Relaxed structures from a DFT study of a regular O atom near the interface of amorphous Al2O3 on amorphous In3GaZn2O8

They can include metastable forms and reference structures, such as a clean host or a free molecule. Learned potentials proposed many of the starting structures, and made any amorphous part.

A reaction's end (Al52Ga10HIn30O158Zn20, charge +1), relaxed in HSE06:
271
Lattice="11 0 0 0 11 0 0 0 26.1985" pbc="T T T"
O 0.325 10.076 0.191
O 7.533 9.447 0.267
In 8.258 3.509 0.381
In 2.579 3.753 0.643
Zn 6.903 0.214 0.702
Zn 3.555 0.392 0.68
O 5.515 7.214 0.651
O 9.28 5.132 1.023
Ga 5.744 5.326 1.02
O 5.998 3.182 1.106
In 3.431 7.479 1.103
O 1.297 7.734 1.131
In 9.398 9.076 1.07
In 0.123 6.014 1.412
O 3.874 5.234 1.466
Zn 0.06 2.39 1.598
O 3.275 9.72 1.606
O 9.186 2.207 1.681
O 3.333 1.996 1.938
Zn 1.355 9.706 1.939
O 1.085 3.938 2.255
O 5.879 0.037 2.409
O 9.539 7.454 2.383
O 0.883 0.776 2.562
O 8.923 10.41 2.648
In 5.428 2.073 2.706
O 6.568 5.636 2.704
Zn 8.527 5.679 2.729
O 3.858 7.484 3.185
In 4.468 9.553 3.297
Zn 4.075 4.944 3.392
Ga 10.405 0.032 3.527
Ga 2.377 1.471 3.488
Zn 8.917 2.624 3.524
O 0.65 6.474 3.637
O 0.365 9.409 3.688
O 7.198 1.867 3.905
O 9.48 4.414 3.997
Ga 10.264 7.689 4.101
O 4.761 3.343 4.156
In 7.332 10.666 4.191
O 3.405 0.122 4.321
In 0.68 4.403 4.29
O 6.12 8.936 4.343
Zn 2.427 7.064 4.438
In 6.454 6.831 4.471
O 10.05 1.403 4.643
O 2.73 5.17 4.789
O 1.801 2.522 4.893
O 8.525 7.088 4.904
Zn 1.222 9.423 5.467
In 6.321 2.758 5.602
O 6.888 4.847 5.6
O 8.785 10.14 5.676
O 10.744 8.072 5.901
O 2.74 8.289 5.91
Zn 4.318 0.493 5.995
O 6.335 0.491 5.982
In 8.952 4.81 6.035
O 5.246 6.745 6.136
In 3.1 3.867 6.28
O 0.098 4.804 6.261
In 9.233 0.986 6.549
Zn 1.155 1.598 6.549
O 4.494 2.351 6.612
In 8.738 8.314 6.744
O 8.107 2.852 6.768
O 0.993 10.657 6.902
In 4.566 8.363 7.047
Zn 0.147 6.509 7.069
H 2.055 7.85 7.129
Zn 5.921 5.313 7.252
O 10.591 2.14 7.479
O 9.191 6.342 7.586
O 4.386 10.345 7.602
O 2.123 2.798 7.8
O 6.948 8.671 7.826
O 4.185 4.675 8.047
O 1.455 7.691 7.965
In 6.476 10.828 8.032
Ga 0.766 9.531 8.301
O 8.393 0.543 8.452
In 4.012 2.483 8.709
In 7.81 2.764 8.878
O 6.807 4.779 8.92
O 10.054 9.156 8.88
O 5.978 1.732 8.965
O 4.386 7.991 9.139
In 0.357 2.99 9.161
Zn 8.598 5.569 9.277
O 9.429 3.84 9.759
Zn 2.204 7.539 9.846
O 1.815 9.605 9.819
In 3.974 10.033 9.833
O 3.329 0.975 9.948
In 6.546 8.116 9.861
In 4.749 5.227 10.006
O 6.108 10.129 10.142
In 9.248 0.095 10.287
O 10.931 1.217 10.268
O 1.75 3.82 10.427
O 8.442 7.19 10.406
Ga 10.081 8.069 10.416
Zn 1.599 0.435 10.678
O 4.545 3.275 10.705
O 0.457 6.937 10.691
O 7.959 1.699 10.928
Zn 5.923 1.696 10.958
O 3.157 6.348 11.022
O 5.952 6.495 11.117
Ga 2.93 2.909 11.607
O 9.781 9.518 11.591
In 1.34 5.379 11.896
In 9.149 3.005 11.97
O 3.709 9.51 11.991
Zn 7.788 6.449 12.193
O 2.101 1.411 12.297
In 4.451 7.452 12.304
O 10.798 4.011 12.492
O 5.342 1.208 12.699
O 7.915 4.593 12.674
O 6.199 8.519 12.732
Zn 5.497 10.316 12.806
O 2.883 4.234 12.862
O 10.019 1.407 13.303
Ga 9.894 8.979 13.366
O 8.663 7.594 13.544
Ga 0.841 1.473 13.602
In 2.449 9.436 13.654
O 0.599 8.399 13.769
O 0.828 5.704 14.039
O 3.382 7.526 14.012
Ga 5.896 2.023 14.221
Al 10.933 4.236 14.223
O 5.649 3.866 14.275
Al 7.467 4.223 14.337
O 7.708 2.423 14.437
Zn 3.823 4.47 14.426
O 1.359 10.973 14.535
In 7.093 8.523 14.62
O 6.329 10.47 14.685
O 0.934 2.896 14.756
O 9.397 9.957 14.865
Al 0.711 7.116 14.99
In 9.145 1.1 15.225
O 9.435 4.479 15.151
O 7.253 5.7 15.4
O 3.052 9.393 15.716
O 5.245 1.584 15.943
O 4.026 5.791 15.928
O 10.173 7.282 15.897
Al 3.616 7.646 15.865
Al 8.936 6.001 16.003
O 5.596 7.694 15.958
O 1.901 6.904 16.233
Al 1.816 10.546 16.248
Al 6.137 0.075 16.308
O 3.004 3.55 16.284
Al 9.736 8.989 16.349
Al 5.735 5.877 16.43
Al 1.215 2.662 16.529
O 8.047 8.483 16.639
O 10.376 2.086 16.693
Al 2.357 5.215 16.707
O 7.817 0.428 16.789
O 2.053 1.159 16.863
O 0.281 9.748 16.92
Al 4.53 2.887 16.96
O 0.636 4.354 17.015
O 5.71 4.205 17.245
Al 9.756 3.632 17.344
O 5.478 9.865 17.403
Al 6.504 8.294 17.506
O 8.869 5.216 17.591
O 8.023 2.93 17.8
O 3.827 7.778 17.866
O 6.584 6.438 17.984
Al 7.24 4.489 18.128
O 2.572 10.289 18.209
Al 7.893 1.278 18.332
Al 4.059 9.431 18.339
O 4.178 2.06 18.45
O 2.518 5.333 18.455
Al 2.521 1.162 18.697
Al 0.816 9.658 18.655
O 1.406 2.61 18.759
Al 2.669 6.997 18.944
Al 1.066 4.411 19.071
O 6.444 0.665 19.153
O 10.188 3.541 19.152
O 1.297 8.046 19.162
O 10.118 9.137 19.235
O 9.303 0.932 19.346
O 6.779 8.582 19.256
O 0.015 5.806 19.438
O 0.76 0.248 19.533
Al 10.859 1.896 19.501
Al 7.178 6.855 19.704
O 7.459 4.79 19.879
Al 9.404 5.091 19.915
Al 10.628 7.488 19.897
Al 5.043 1.603 19.96
O 8.891 6.86 20.025
O 4.493 9.419 20.13
Al 9.444 10.398 20.231
Al 6.339 10.055 20.273
O 3.311 0.939 20.393
O 3.396 6.831 20.539
O 1.802 4.354 20.886
O 5.897 6.452 20.887
O 5.865 2.898 20.963
O 7.936 10.262 21.042
O 0.414 1.945 21.24
Al 6.1 4.695 21.318
Al 4.785 7.828 21.282
Al 0.917 0.229 21.427
O 5.533 0.432 21.37
O 2.048 9.867 21.534
Al 3.755 10.542 21.454
O 9.802 4.682 21.601
Al 2.901 5.544 21.627
O 0.105 7.483 21.612
O 10.377 10.438 21.703
O 6.114 8.859 21.961
Al 1.325 3.143 22.068
O 4.32 4.638 22.219
Al 6.47 1.744 22.284
Al 1.66 8.192 22.37
Al 0.061 5.8 22.491
O 3.581 8.288 22.582
Al 7.517 9.626 22.626
O 8.13 2.338 22.671
O 7.142 4.891 22.83
O 1.832 6.34 22.782
O 2.718 2.467 22.996
Al 8.795 4.153 22.961
O 0.586 4.082 23.318
O 3.934 10.954 23.265
O 0.962 0.456 23.393
O 8.928 8.932 23.444
Al 10.406 10.023 23.395
O 6.988 0.119 23.545
Al 4.098 3.446 23.508
O 5.544 2.432 23.676
O 9.755 5.917 23.733
Al 2.594 0.896 23.824
O 0.702 8.844 23.842
O 4.959 6.459 24.149
Al 8.518 1.539 24.223
Al 6.51 5.786 24.232
Al 4.082 7.921 24.209
Al 5.367 10.817 24.297
Al 9.192 7.413 24.386
O 9.788 0.339 24.534
O 9.309 3.386 24.585
O 7.503 7.143 24.835
O 5.325 9.125 24.809
Al 0.047 3.852 24.954
Al 0.481 0.612 25.32
O 3.986 3.412 25.303
O 2.757 8.04 25.341
O 2.295 0.661 25.497
O 7.436 1.8 25.62
Al 5.667 2.597 25.558
O 6.58 4.654 25.594
Al 0.966 8.427 25.599
O 5.171 0.772 25.797
O 0.402 2.327 25.839
O 10.213 7.789 25.765
Al 6.481 8.223 25.805
O 1.017 4.932 25.97

A reaction's end (Al52Ga10HIn30O158Zn20, charge +1), relaxed in HSE06:
271
Lattice="11 0 0 0 11 0 0 0 26.1985" pbc="T T T"
O 0.317 10.082 0.183
O 7.528 9.448 0.262
In 8.26 3.509 0.371
In 2.573 3.76 0.641
Zn 6.903 0.218 0.695
Zn 3.548 0.412 0.671
O 5.513 7.219 0.654
O 9.273 5.136 1.015
Ga 5.739 5.328 1.02
O 5.993 3.188 1.108
In 3.429 7.493 1.091
O 1.293 7.74 1.126
In 9.39 9.077 1.067
In 0.113 6.021 1.4
O 3.869 5.241 1.473
Zn 0.056 2.398 1.592
O 3.275 9.736 1.588
O 9.181 2.215 1.684
O 3.335 2.002 1.945
Zn 1.356 9.722 1.924
O 1.085 3.936 2.256
O 5.887 0.039 2.408
O 9.516 7.456 2.384
O 0.884 0.784 2.556
O 8.913 10.415 2.642
In 5.435 2.073 2.708
O 6.559 5.639 2.707
Zn 8.517 5.673 2.72
O 3.833 7.527 3.175
In 4.478 9.573 3.274
Zn 4.066 4.911 3.387
Ga 10.398 0.045 3.506
Ga 2.376 1.473 3.493
Zn 8.907 2.632 3.528
O 0.625 6.463 3.616
O 0.356 9.413 3.664
O 7.196 1.863 3.916
O 9.471 4.421 3.996
Ga 10.242 7.681 4.101
O 4.763 3.331 4.165
In 7.336 10.662 4.205
O 3.398 0.113 4.323
In 0.668 4.39 4.294
O 6.112 8.937 4.35
Zn 2.39 7.046 4.356
In 6.456 6.831 4.474
O 10.045 1.405 4.636
O 2.723 5.171 4.778
O 1.797 2.516 4.904
O 8.52 7.09 4.924
Zn 1.156 9.46 5.445
In 6.322 2.756 5.616
O 6.885 4.852 5.6
O 8.796 10.14 5.684
O 10.758 8.067 5.884
O 2.736 8.277 5.873
Zn 4.314 0.484 6
O 6.335 0.489 5.993
In 8.954 4.849 6.037
O 5.211 6.731 6.119
In 3.095 3.876 6.282
O 0.095 4.827 6.258
In 9.231 0.999 6.546
Zn 1.179 1.575 6.578
O 4.484 2.346 6.612
H 2.267 7.926 6.698
O 8.117 2.868 6.77
In 8.767 8.328 6.778
O 1.046 10.634 6.918
Zn 0.21 6.52 7.109
In 4.702 8.354 7.108
Zn 5.917 5.305 7.25
O 10.607 2.111 7.497
O 9.211 6.362 7.594
O 4.383 10.32 7.597
O 2.119 2.817 7.805
O 6.944 8.676 7.839
O 4.186 4.678 8.045
O 1.466 7.678 7.995
In 6.469 10.848 8.055
Ga 0.813 9.445 8.289
O 8.392 0.551 8.445
In 4.008 2.491 8.714
In 7.817 2.78 8.883
O 6.81 4.793 8.918
O 10.057 9.172 8.88
O 5.981 1.755 8.958
In 0.355 3.01 9.165
O 4.465 7.976 9.176
Zn 8.598 5.587 9.274
O 9.434 3.86 9.757
Zn 2.136 7.471 9.814
O 1.807 9.608 9.848
In 3.949 10.01 9.844
O 3.326 0.966 9.927
In 6.557 8.145 9.935
In 4.747 5.242 10.007
O 6.093 10.163 10.15
In 9.272 0.099 10.264
O 10.919 1.27 10.322
O 1.744 3.838 10.435
O 8.435 7.2 10.415
Ga 10.078 8.081 10.417
Zn 1.59 0.447 10.663
O 4.54 3.282 10.701
O 0.418 6.927 10.75
O 7.965 1.703 10.917
Zn 5.928 1.693 10.953
O 3.145 6.359 11.014
O 5.958 6.468 11.156
Ga 2.928 2.923 11.609
O 9.774 9.527 11.592
In 1.331 5.383 11.922
In 9.171 2.986 11.97
O 3.713 9.514 12.002
Zn 7.8 6.421 12.2
O 2.106 1.42 12.29
In 4.447 7.451 12.301
O 10.8 4.006 12.521
O 5.342 1.219 12.696
O 7.943 4.576 12.7
O 6.205 8.537 12.698
Zn 5.487 10.327 12.797
O 2.887 4.246 12.866
O 10.024 1.405 13.316
Ga 9.892 8.976 13.363
O 8.659 7.59 13.543
Ga 0.848 1.475 13.599
In 2.442 9.429 13.65
O 0.593 8.393 13.778
O 3.382 7.521 14.01
O 0.827 5.696 14.067
Ga 5.896 2.016 14.224
O 5.647 3.86 14.279
Al 7.458 4.208 14.349
Al 10.935 4.226 14.252
Zn 3.823 4.466 14.432
O 7.706 2.414 14.456
O 1.359 10.97 14.528
In 7.089 8.528 14.603
O 6.32 10.469 14.681
O 0.942 2.886 14.768
O 9.39 9.952 14.862
Al 0.707 7.116 15.004
In 9.154 1.095 15.232
O 9.454 4.458 15.22
O 7.259 5.686 15.41
O 3.053 9.391 15.712
O 5.244 1.581 15.946
O 4.026 5.791 15.928
O 10.171 7.28 15.909
Al 3.617 7.646 15.862
O 5.598 7.692 15.946
Al 8.931 6.006 16.028
O 1.904 6.909 16.241
Al 1.816 10.544 16.24
Al 6.137 0.073 16.306
O 3.007 3.55 16.285
Al 9.731 8.989 16.348
Al 5.733 5.875 16.43
Al 1.221 2.658 16.542
O 8.043 8.475 16.632
O 10.382 2.078 16.706
Al 2.358 5.215 16.706
O 7.817 0.421 16.79
O 2.061 1.153 16.859
O 0.279 9.749 16.913
Al 4.529 2.885 16.961
O 0.642 4.357 17.014
O 5.706 4.205 17.248
Al 9.752 3.642 17.314
O 5.477 9.864 17.399
Al 6.501 8.293 17.501
O 8.866 5.226 17.619
O 8.02 2.933 17.787
O 3.832 7.777 17.864
O 6.577 6.441 17.983
Al 7.235 4.486 18.132
O 2.571 10.285 18.21
Al 7.891 1.282 18.327
Al 4.059 9.43 18.337
O 4.175 2.058 18.45
O 2.519 5.334 18.454
Al 0.814 9.659 18.648
Al 2.519 1.157 18.693
O 1.407 2.61 18.744
Al 2.666 6.999 18.937
O 10.188 3.545 19.135
Al 1.06 4.412 19.059
O 6.441 0.67 19.152
O 1.294 8.048 19.157
O 10.114 9.14 19.227
O 9.297 0.935 19.343
O 6.777 8.586 19.252
O 0.015 5.811 19.433
O 0.757 0.251 19.521
Al 10.854 1.899 19.482
Al 7.174 6.859 19.701
O 7.449 4.79 19.881
Al 9.401 5.094 19.894
Al 10.624 7.491 19.89
Al 5.037 1.605 19.959
O 8.886 6.862 20.019
O 4.491 9.422 20.128
Al 9.439 10.4 20.224
Al 6.337 10.059 20.268
O 3.305 0.941 20.394
O 3.392 6.836 20.534
O 1.799 4.355 20.878
O 5.894 6.457 20.886
O 5.853 2.903 20.961
O 7.933 10.264 21.04
O 0.411 1.948 21.227
Al 6.095 4.7 21.313
Al 4.781 7.833 21.276
Al 0.913 0.233 21.414
O 5.529 0.435 21.37
O 2.043 9.87 21.531
Al 3.751 10.543 21.452
O 9.794 4.686 21.588
Al 2.895 5.547 21.619
O 0.098 7.489 21.606
O 10.374 10.441 21.695
O 6.109 8.863 21.962
Al 1.319 3.145 22.058
O 4.314 4.646 22.219
Al 6.461 1.752 22.278
Al 1.654 8.194 22.363
Al 0.054 5.803 22.478
O 3.576 8.291 22.577
Al 7.513 9.629 22.624
O 8.122 2.341 22.664
O 7.136 4.893 22.827
O 1.825 6.342 22.773
Al 8.789 4.154 22.949
O 2.712 2.472 22.992
O 0.578 4.083 23.309
O 3.929 10.957 23.264
O 0.955 0.459 23.387
O 8.924 8.936 23.441
Al 10.403 10.027 23.386
O 6.987 0.124 23.546
Al 4.091 3.451 23.505
O 5.538 2.437 23.674
O 9.754 5.921 23.727
Al 2.586 0.901 23.817
O 0.696 8.847 23.837
Al 8.503 1.533 24.212
Al 6.506 5.788 24.229
O 4.957 6.466 24.156
Al 4.078 7.927 24.203
Al 5.362 10.823 24.295
Al 9.189 7.415 24.381
O 9.78 0.341 24.526
O 9.3 3.392 24.577
O 7.501 7.143 24.833
O 5.319 9.131 24.808
Al 0.038 3.856 24.944
Al 0.471 0.619 25.311
O 3.979 3.42 25.303
O 2.751 8.045 25.334
O 2.285 0.675 25.491
O 7.432 1.803 25.617
Al 5.663 2.607 25.556
O 6.571 4.654 25.591
Al 0.96 8.431 25.592
O 5.169 0.78 25.794
O 0.387 2.332 25.833
O 10.209 7.788 25.765
Al 6.476 8.223 25.8
O 1.009 4.933 25.966
